Relaxed structures from a DFT study of one Ti atom on free-standing monolayer 1H-MoSe2 with a vacancy of one Mo and three of its Se neighbours (cut from the upper face)

They can include metastable forms and reference structures, such as a clean host or a free molecule. Learned potentials proposed many of the starting structures, and made any amorphous part.

A slab (Mo26Se51Ti), relaxed in r2SCAN+rVV10:
78
Lattice="14.8664 8.5831 0 -14.8664 8.5831 0 0 0 17" pbc="T T F"
Ti -1.738 14.527 6.046
Se 9.859 7.659 7.492
Se -3.372 13.313 7.503
Se 3.371 13.328 7.506
Se 0.04 13.367 7.464
Se 3.276 1.942 7.575
Se -3.259 1.993 7.559
Se -1.614 4.739 7.627
Se 1.615 4.718 7.627
Se -8.228 4.783 7.598
Se -4.935 4.799 7.611
Se 4.936 4.769 7.61
Se 8.217 4.769 7.581
Se -6.587 7.641 7.616
Se -3.283 7.629 7.624
Se 0.01 7.598 7.644
Se 3.291 7.619 7.617
Se 6.58 7.636 7.593
Se -9.878 7.679 7.565
Se 13.307 7.825 7.639
Se -8.258 10.498 7.614
Se -4.957 10.469 7.6
Se -1.629 10.475 7.591
Se 1.666 10.476 7.602
Se 4.968 10.482 7.593
Se 8.272 10.514 7.592
Se -13.387 7.825 7.958
Mo 11.476 8.611 9.12
Mo -1.677 14.318 9.08
Mo 1.746 14.312 9.079
Mo -4.935 2.882 9.246
Mo -9.911 5.752 9.221
Mo 9.908 5.763 9.181
Mo -11.496 8.61 9.203
Mo 8.26 8.582 9.227
Mo -3.284 11.456 9.222
Mo 0.008 11.497 9.208
Mo 3.322 11.465 9.238
Mo 6.613 11.451 9.247
Mo 1.674 2.807 9.279
Mo -1.637 2.856 9.297
Mo 4.951 2.862 9.268
Mo -6.588 5.738 9.27
Mo -3.282 5.727 9.279
Mo 0.002 5.679 9.3
Mo 3.291 5.712 9.271
Mo 6.594 5.733 9.254
Mo -8.241 8.589 9.273
Mo -4.938 8.59 9.277
Mo -1.637 8.595 9.277
Mo 1.656 8.588 9.278
Mo 4.949 8.586 9.265
Mo -6.595 11.456 9.253
Se -0.02 1.361 10.244
Se -3.258 13.455 10.826
Se 0.025 13.596 10.784
Se 1.666 4.678 10.935
Se -8.271 4.784 10.896
Se -4.943 4.764 10.926
Se 4.956 4.769 10.921
Se 8.287 4.802 10.881
Se -9.932 7.623 10.909
Se -6.594 7.64 10.937
Se -3.283 7.641 10.94
Se 0.008 7.624 10.939
Se 3.302 7.628 10.934
Se 6.621 7.642 10.909
Se 9.962 7.63 10.863
Se -11.577 10.42 10.94
Se 11.592 10.397 10.883
Se -8.246 10.508 10.92
Se -4.923 10.526 10.909
Se 1.643 10.549 10.893
Se 4.955 10.51 10.911
Se 8.276 10.493 10.893
Se -1.621 10.556 10.895
Se 3.281 13.424 10.859
Se -1.658 4.707 10.954

A slab (Mo26Se51Ti, net moment 2 μB), relaxed in r2SCAN+rVV10:
78
Lattice="14.8664 8.5831 0 -14.8664 8.5831 0 0 0 17" pbc="T T F"
Se 13.158 7.707 6.675
Se -0.009 13.382 6.847
Se -3.244 1.946 6.947
Se 8.248 4.799 6.936
Se -9.913 7.715 6.925
Se 9.897 7.697 6.884
Se -3.302 13.364 6.858
Se 3.29 13.385 6.883
Se 3.275 1.978 6.96
Se -1.603 4.71 7.013
Se 1.621 4.726 7.016
Se -8.259 4.816 6.96
Se -4.936 4.801 6.979
Se 4.947 4.808 6.976
Se -3.274 7.638 7.002
Se 0.006 7.612 7.029
Se 3.284 7.65 6.998
Se -6.592 7.667 6.977
Se 6.596 7.673 6.965
Se -13.286 7.812 6.952
Se -8.257 10.528 6.967
Se -4.939 10.507 6.961
Se -1.627 10.507 6.979
Se 1.634 10.519 6.988
Se 4.943 10.522 6.967
Se 8.264 10.536 6.954
Mo -1.662 14.446 8.422
Mo 9.945 5.778 8.536
Mo 11.61 8.551 8.491
Mo 1.63 14.399 8.459
Ti -0.262 16.959 8.487
Mo -4.941 2.877 8.613
Mo 4.962 2.897 8.629
Mo 3.294 5.733 8.65
Mo -9.958 5.793 8.574
Mo -6.603 5.758 8.627
Mo 6.616 5.762 8.617
Mo -11.555 8.641 8.562
Mo -8.263 8.617 8.625
Mo -4.94 8.614 8.639
Mo 4.951 8.62 8.635
Mo 8.274 8.624 8.6
Mo -6.59 11.481 8.609
Mo -3.283 11.499 8.594
Mo -0.007 11.544 8.61
Mo 3.29 11.511 8.61
Mo 6.601 11.484 8.612
Mo -1.611 2.803 8.663
Mo 1.659 2.826 8.675
Mo -3.278 5.717 8.652
Mo 0.005 5.679 8.685
Mo -1.638 8.612 8.661
Mo 1.649 8.616 8.662
Se 0.024 1.602 10.157
Se -8.303 4.825 10.25
Se 8.315 4.828 10.237
Se 10.008 7.65 10.211
Se 11.597 10.396 10.238
Se -3.221 13.504 10.176
Se 3.214 13.488 10.206
Se -0.026 13.673 10.173
Se -1.655 4.689 10.325
Se 1.677 4.711 10.325
Se -4.954 4.773 10.286
Se 4.978 4.8 10.288
Se -3.295 7.645 10.305
Se 0.005 7.636 10.319
Se -9.969 7.665 10.253
Se -6.608 7.664 10.287
Se 3.309 7.658 10.306
Se 6.634 7.671 10.274
Se -11.549 10.462 10.289
Se -8.237 10.533 10.277
Se 8.263 10.524 10.266
Se -4.925 10.554 10.271
Se -1.64 10.577 10.279
Se 1.635 10.582 10.28
Se 4.94 10.552 10.274

A slab (Mo26Se51Ti), relaxed in r2SCAN+rVV10:
78
Lattice="14.8664 8.5831 0 -14.8664 8.5831 0 0 0 17" pbc="T T F"
Se -9.953 7.663 6.723
Se 3.233 13.336 6.723
Se 6.606 13.329 6.739
Se 3.223 1.938 6.782
Se -4.883 4.683 6.799
Se 1.59 4.694 6.831
Se 4.963 4.75 6.793
Se -6.594 7.602 6.758
Se -3.282 7.57 6.804
Se -0.004 7.558 6.828
Se 3.301 7.586 6.787
Se 6.649 7.606 6.804
Se 8.35 10.435 6.799
Se -8.259 10.481 6.777
Se -4.94 10.479 6.787
Se -1.653 10.459 6.793
Se 1.64 10.459 6.777
Se 4.966 10.458 6.758
Se -6.568 13.356 6.828
Se -3.291 13.407 6.831
Se -0.087 13.37 6.782
Se -1.605 4.631 6.901
Se 10.034 7.622 6.901
Se 11.966 10.235 6.902
Se 1.328 16.376 7.143
Ti 14.3 8.889 8.329
Mo -6.597 5.683 8.401
Mo -8.273 8.549 8.411
Mo -11.576 8.597 8.373
Mo -4.951 8.555 8.432
Mo 1.658 8.557 8.445
Mo 4.962 8.559 8.432
Mo -9.92 11.419 8.439
Mo -6.601 11.417 8.445
Mo -0.003 11.43 8.439
Mo 3.306 11.438 8.411
Mo 6.626 11.42 8.401
Mo 1.613 14.275 8.373
Mo 4.905 14.311 8.371
Mo 1.616 2.829 8.51
Mo -3.282 5.679 8.488
Mo 0.003 5.666 8.524
Mo 3.298 5.681 8.453
Mo 6.612 5.699 8.463
Mo -1.65 8.556 8.463
Mo 8.287 8.551 8.488
Mo -3.291 11.434 8.453
Mo 10.009 11.365 8.469
Mo -4.925 14.296 8.523
Mo -1.662 14.316 8.51
Mo -1.599 2.847 8.683
Mo 11.581 8.51 8.682
Se -9.977 7.605 10.045
Se 6.576 13.346 10.028
Se 3.272 13.386 10.045
Se -4.97 4.718 10.087
Se 4.954 4.731 10.106
Se -6.621 7.587 10.065
Se -3.316 7.615 10.115
Se 0.014 7.626 10.126
Se 3.314 7.606 10.097
Se 6.594 7.612 10.115
Se -11.571 10.416 10.099
Se -8.263 10.445 10.082
Se -4.951 10.458 10.097
Se -1.641 10.475 10.106
Se 1.669 10.481 10.082
Se 4.965 10.489 10.065
Se 8.275 10.493 10.087
Se -6.617 13.306 10.126
Se 0.04 13.36 10.099
Se 0.072 1.782 10.203
Se 1.685 4.713 10.155
Se -1.653 4.798 10.249
Se 9.866 7.581 10.249
Se -3.26 13.316 10.155
Se -1.527 16.179 10.2
Se 11.552 10.473 10.277

A slab (Mo26Se51Ti, net moment 2 μB), relaxed in r2SCAN+rVV10:
78
Lattice="14.8664 8.5831 0 -14.8664 8.5831 0 0 0 17" pbc="T T F"
Se -0.001 13.335 6.729
Se -13.271 7.735 6.787
Se -9.927 7.668 6.843
Se 9.925 7.667 6.842
Se 13.269 7.735 6.787
Se -3.34 13.322 6.755
Se 3.338 13.322 6.755
Se -3.259 1.915 6.898
Se 3.256 1.915 6.898
Se -1.62 4.705 6.949
Se 1.618 4.705 6.949
Se -8.24 4.765 6.87
Se -4.938 4.769 6.913
Se 4.936 4.769 6.913
Se 8.238 4.765 6.87
Se -6.605 7.633 6.899
Se -3.282 7.621 6.93
Se 3.28 7.621 6.93
Se 6.602 7.632 6.899
Se -8.272 10.49 6.889
Se -4.956 10.471 6.882
Se -1.625 10.484 6.91
Se 1.622 10.484 6.91
Se 4.954 10.471 6.882
Se 8.269 10.49 6.889
Se -0.001 7.585 6.967
Mo -1.682 14.349 8.324
Mo 1.68 14.349 8.324
Mo -11.596 8.545 8.486
Mo 11.593 8.546 8.486
Mo -8.28 8.581 8.543
Mo 8.277 8.581 8.543
Mo -6.605 11.442 8.534
Mo 6.603 11.442 8.534
Mo -3.297 11.466 8.511
Mo -0.001 11.543 8.529
Mo 3.295 11.466 8.511
Mo -4.926 14.319 8.474
Mo 4.924 14.319 8.474
Mo -1.679 2.824 8.621
Mo 1.677 2.824 8.621
Mo -6.61 5.723 8.551
Mo -3.29 5.708 8.583
Mo -0.001 5.655 8.623
Mo 3.287 5.708 8.584
Mo 6.607 5.723 8.551
Mo -4.955 8.583 8.563
Mo -1.646 8.591 8.594
Mo 1.643 8.591 8.594
Mo 4.953 8.583 8.563
Mo -9.918 11.431 8.556
Mo 9.915 11.431 8.556
Ti -0.001 16.525 8.659
Se -0.001 1.536 9.856
Se -3.228 13.445 10.099
Se 3.226 13.445 10.1
Se -0.001 13.774 10.095
Se -4.97 4.755 10.218
Se 4.967 4.755 10.218
Se -9.99 7.596 10.166
Se -6.628 7.631 10.209
Se -3.309 7.635 10.237
Se 3.307 7.635 10.237
Se 6.626 7.631 10.209
Se 9.987 7.596 10.166
Se -11.558 10.386 10.211
Se 11.555 10.386 10.211
Se -8.253 10.488 10.203
Se -4.937 10.52 10.193
Se 4.934 10.52 10.193
Se 8.25 10.488 10.203
Se -1.637 10.573 10.199
Se 1.634 10.573 10.199
Se -6.564 13.366 10.168
Se 6.561 13.366 10.168
Se -1.683 4.697 10.271
Se 1.68 4.696 10.271
Se -0.001 7.618 10.255

A slab (Mo26Se51Ti, net moment 4 μB), relaxed in r2SCAN+rVV10:
78
Lattice="14.8664 8.5831 0 -14.8664 8.5831 0 0 0 17" pbc="T T F"
Se -1.839 16.09 6.572
Se 9.723 7.542 6.666
Se -6.694 13.278 6.842
Se -3.358 13.252 6.779
Se -0.028 13.36 6.814
Se -2.947 1.851 6.948
Se 3.227 1.959 6.939
Se -8.247 4.784 6.922
Se 4.91 4.757 6.92
Se -6.588 7.601 6.933
Se 3.272 7.639 6.942
Se 6.541 7.627 6.878
Se -9.952 7.687 6.915
Se -8.29 10.45 6.922
Se -4.96 10.445 6.904
Se -1.628 10.479 6.927
Se 1.654 10.515 6.942
Se 4.966 10.507 6.909
Se 8.344 10.497 6.891
Se 3.272 13.38 6.868
Se -4.868 4.728 6.951
Se 1.609 4.747 6.994
Se -1.565 4.829 6.953
Se -3.275 7.622 6.972
Se 0.02 7.642 6.995
Se -13.642 7.989 7.659
Mo 11.369 8.299 8.322
Mo -1.773 14.341 8.346
Ti 13.816 9.053 8.371
Mo -5.008 14.263 8.429
Mo 6.586 5.713 8.535
Mo 8.252 8.545 8.491
Mo -6.623 11.414 8.545
Mo -3.31 11.445 8.542
Mo 6.647 11.434 8.549
Mo 10.052 11.356 8.548
Mo 1.612 14.33 8.459
Mo 4.949 2.857 8.59
Mo -6.565 5.692 8.583
Mo -3.252 5.718 8.638
Mo 3.296 5.734 8.606
Mo -9.954 5.76 8.553
Mo -8.254 8.551 8.594
Mo -4.953 8.577 8.595
Mo -1.638 8.611 8.627
Mo 1.664 8.629 8.621
Mo 4.944 8.598 8.57
Mo -11.516 8.664 8.598
Mo -0.009 11.512 8.561
Mo 3.317 11.49 8.571
Mo 1.679 2.883 8.691
Mo -1.519 3.109 8.718
Mo 0.021 5.747 8.682
Se 9.902 7.525 10.146
Se 11.791 10.161 10.082
Se -3.311 13.446 10.115
Se -0.094 13.587 10.114
Se 0.058 1.798 10.225
Se -4.906 4.665 10.228
Se 4.98 4.774 10.233
Se -6.591 7.595 10.248
Se 6.622 7.63 10.189
Se 8.342 10.445 10.17
Se -8.245 10.477 10.23
Se -4.953 10.514 10.222
Se 4.981 10.52 10.216
Se -1.65 10.565 10.237
Se 1.652 10.583 10.239
Se -6.604 13.34 10.161
Se 6.595 13.345 10.197
Se 3.226 13.441 10.191
Se 1.705 4.774 10.316
Se -9.931 7.619 10.253
Se -3.306 7.655 10.274
Se 0.025 7.699 10.301
Se 3.325 7.659 10.26
Se -11.531 10.472 10.303
Se -1.635 4.867 10.428

A slab (Mo26Se51Ti, net moment 2 μB), relaxed in r2SCAN+rVV10:
78
Lattice="14.8664 8.5831 0 -14.8664 8.5831 0 0 0 17" pbc="T T F"
Se 8.268 4.775 6.745
Se 9.958 7.692 6.729
Se -3.227 13.362 6.729
Se -3.217 1.966 6.789
Se -1.584 4.718 6.834
Se 4.893 4.714 6.801
Se -8.295 4.801 6.832
Se -4.958 4.777 6.797
Se -6.643 7.633 6.807
Se -3.295 7.612 6.791
Se 0.009 7.584 6.832
Se 3.287 7.598 6.807
Se 6.6 7.631 6.763
Se -8.339 10.465 6.801
Se -4.959 10.485 6.763
Se -1.634 10.486 6.783
Se 1.657 10.486 6.798
Se 4.944 10.508 6.792
Se 8.263 10.509 6.783
Se 0.093 13.399 6.789
Se 3.293 13.436 6.834
Se 2.939 1.698 6.904
Se 1.608 4.656 6.901
Se -10.031 7.65 6.9
Se 13.536 7.816 7.145
Ti 0.554 0.32 8.342
Mo -4.942 2.864 8.444
Mo 6.604 5.712 8.407
Mo 9.969 5.756 8.377
Mo -4.957 8.585 8.437
Mo -1.652 8.582 8.449
Mo 4.956 8.583 8.437
Mo 8.279 8.578 8.417
Mo 11.581 8.625 8.38
Mo -6.618 11.447 8.407
Mo 6.606 11.446 8.449
Mo -3.299 11.465 8.417
Mo 0.009 11.456 8.445
Mo -1.608 14.301 8.379
Mo 4.87 2.813 8.471
Mo -1.603 2.853 8.514
Mo -9.938 5.743 8.526
Mo -6.607 5.727 8.466
Mo -3.293 5.707 8.457
Mo 0.003 5.69 8.526
Mo 3.288 5.705 8.489
Mo -8.282 8.58 8.489
Mo 1.655 8.582 8.467
Mo 3.295 11.463 8.457
Mo 1.668 14.352 8.514
Mo 1.599 2.864 8.675
Mo -11.586 8.538 8.676
Se 8.297 4.791 10.034
Se 4.975 4.748 10.09
Se -4.95 4.76 10.111
Se -6.591 7.64 10.118
Se -3.309 7.632 10.102
Se -0.007 7.65 10.13
Se 3.32 7.639 10.118
Se 6.626 7.615 10.07
Se 9.982 7.634 10.051
Se 11.579 10.448 10.102
Se -8.268 10.519 10.09
Se -4.959 10.515 10.07
Se -1.662 10.507 10.088
Se 1.646 10.501 10.111
Se 4.954 10.487 10.102
Se 8.267 10.475 10.088
Se 6.62 13.337 10.13
Se -3.266 13.412 10.051
Se -0.031 13.389 10.103
Se -0.064 1.807 10.213
Se -1.678 4.737 10.157
Se 1.659 4.814 10.245
Se -9.868 7.615 10.245
Se 3.263 13.347 10.157
Se 1.533 16.209 10.214
Se 3.317 1.917 10.271

A slab (Mo26Se51Ti), relaxed in r2SCAN+rVV10:
78
Lattice="14.8664 8.5831 0 -14.8664 8.5831 0 0 0 17" pbc="T T F"
Se -0.001 13.353 6.729
Se -9.931 7.684 6.845
Se 9.93 7.684 6.844
Se -13.272 7.751 6.778
Se 13.27 7.75 6.776
Se -3.339 13.338 6.754
Se 3.337 13.338 6.754
Se -3.258 1.927 6.9
Se 3.257 1.927 6.9
Se -1.621 4.72 6.949
Se 1.619 4.72 6.949
Se -8.239 4.78 6.869
Se -4.937 4.784 6.913
Se 4.936 4.784 6.913
Se 8.238 4.78 6.869
Se -6.606 7.648 6.899
Se -3.282 7.636 6.93
Se 3.281 7.636 6.93
Se 6.604 7.648 6.898
Se -8.272 10.504 6.889
Se -4.956 10.487 6.882
Se -1.624 10.5 6.91
Se 1.622 10.5 6.91
Se 4.954 10.487 6.882
Se 8.27 10.505 6.889
Se -0.001 7.6 6.967
Mo -1.682 14.371 8.322
Mo 1.681 14.37 8.322
Mo -9.942 5.75 8.473
Mo 9.941 5.75 8.472
Mo -11.603 8.555 8.489
Mo -8.281 8.597 8.544
Mo 8.28 8.597 8.543
Mo 11.602 8.555 8.488
Mo -6.605 11.457 8.533
Mo -3.296 11.482 8.51
Mo 3.295 11.482 8.51
Mo 6.604 11.457 8.533
Mo -0.001 11.559 8.529
Mo -1.679 2.84 8.62
Mo 1.678 2.84 8.621
Mo -4.951 2.862 8.556
Mo 4.95 2.862 8.556
Mo -6.61 5.738 8.551
Mo -3.289 5.723 8.583
Mo -0.001 5.669 8.623
Mo 3.288 5.723 8.583
Mo 6.609 5.738 8.55
Mo -4.955 8.599 8.563
Mo -1.646 8.607 8.593
Mo 1.644 8.607 8.593
Mo 4.954 8.599 8.563
Ti -0.003 16.549 8.646
Se -0.001 1.552 9.855
Se -3.226 13.463 10.098
Se 3.225 13.463 10.099
Se -0.001 13.796 10.092
Se -8.305 4.798 10.168
Se -4.97 4.771 10.217
Se 4.968 4.771 10.217
Se 8.304 4.798 10.167
Se -9.992 7.609 10.165
Se -6.629 7.646 10.208
Se 6.627 7.646 10.208
Se 9.991 7.609 10.164
Se -3.309 7.651 10.237
Se 3.308 7.651 10.237
Se -11.557 10.4 10.21
Se 11.556 10.4 10.209
Se -8.252 10.504 10.203
Se -4.936 10.536 10.192
Se 4.934 10.536 10.192
Se 8.251 10.503 10.203
Se -1.636 10.589 10.199
Se 1.634 10.589 10.199
Se -1.683 4.712 10.271
Se 1.681 4.712 10.271
Se -0.001 7.634 10.254

A slab (Mo26Se51Ti), relaxed in r2SCAN+rVV10:
78
Lattice="14.8664 8.5831 0 -14.8664 8.5831 0 0 0 17" pbc="T T F"
Se 0 1.95 6.659
Se -3.316 1.925 6.894
Se 3.315 1.925 6.893
Se -1.675 4.781 6.914
Se 1.673 4.781 6.913
Se -13.235 7.642 6.865
Se -9.883 7.645 6.928
Se 9.881 7.645 6.928
Se 13.233 7.643 6.867
Se -3.305 13.319 6.933
Se -0.001 13.321 6.908
Se 3.303 13.319 6.934
Se -4.959 4.758 7.018
Se 4.957 4.758 7.018
Se -6.6 7.626 7.032
Se -3.307 7.636 7.025
Se 3.305 7.636 7.025
Se 6.597 7.626 7.032
Se -0.001 7.652 7.001
Se -8.271 10.495 7.028
Se -4.962 10.482 7.033
Se -1.644 10.496 7.027
Se 1.642 10.496 7.027
Se 4.96 10.482 7.033
Se 8.269 10.495 7.028
Se -6.618 13.343 7.019
Se 6.616 13.343 7.018
Ti 0 0.209 8.329
Mo -1.552 2.808 8.462
Mo 1.552 2.808 8.462
Mo -11.598 8.569 8.495
Mo 11.595 8.569 8.496
Mo -1.651 14.337 8.504
Mo 1.65 14.338 8.504
Mo -9.955 5.748 8.614
Mo -0.001 5.681 8.588
Mo 3.288 5.698 8.65
Mo 9.954 5.749 8.614
Mo -4.901 2.84 8.655
Mo 4.899 2.839 8.655
Mo -6.604 5.715 8.682
Mo -3.29 5.698 8.65
Mo 6.602 5.715 8.682
Mo -8.282 8.576 8.666
Mo -4.953 8.579 8.694
Mo -1.648 8.584 8.679
Mo 1.646 8.583 8.679
Mo 4.951 8.579 8.695
Mo 8.28 8.575 8.666
Mo -6.614 11.442 8.686
Mo 6.612 11.442 8.686
Mo -3.3 11.464 8.669
Mo -0.001 11.492 8.667
Mo 3.298 11.464 8.668
Se -3.053 1.787 10.204
Se 3.051 1.786 10.204
Se -1.585 4.628 10.226
Se 1.585 4.628 10.225
Se 0.001 13.59 10.231
Se -4.922 4.737 10.323
Se 4.92 4.737 10.322
Se -8.304 4.794 10.31
Se 8.302 4.794 10.31
Se -6.629 7.626 10.338
Se -3.287 7.596 10.333
Se -0.001 7.568 10.301
Se 3.285 7.596 10.333
Se 6.626 7.626 10.339
Se -10.033 7.652 10.255
Se 10.031 7.652 10.255
Se -8.309 10.485 10.324
Se -4.947 10.504 10.341
Se -1.641 10.519 10.327
Se 1.639 10.518 10.327
Se 4.945 10.505 10.341
Se 8.307 10.485 10.324
Se -3.233 13.443 10.259
Se 3.232 13.443 10.259
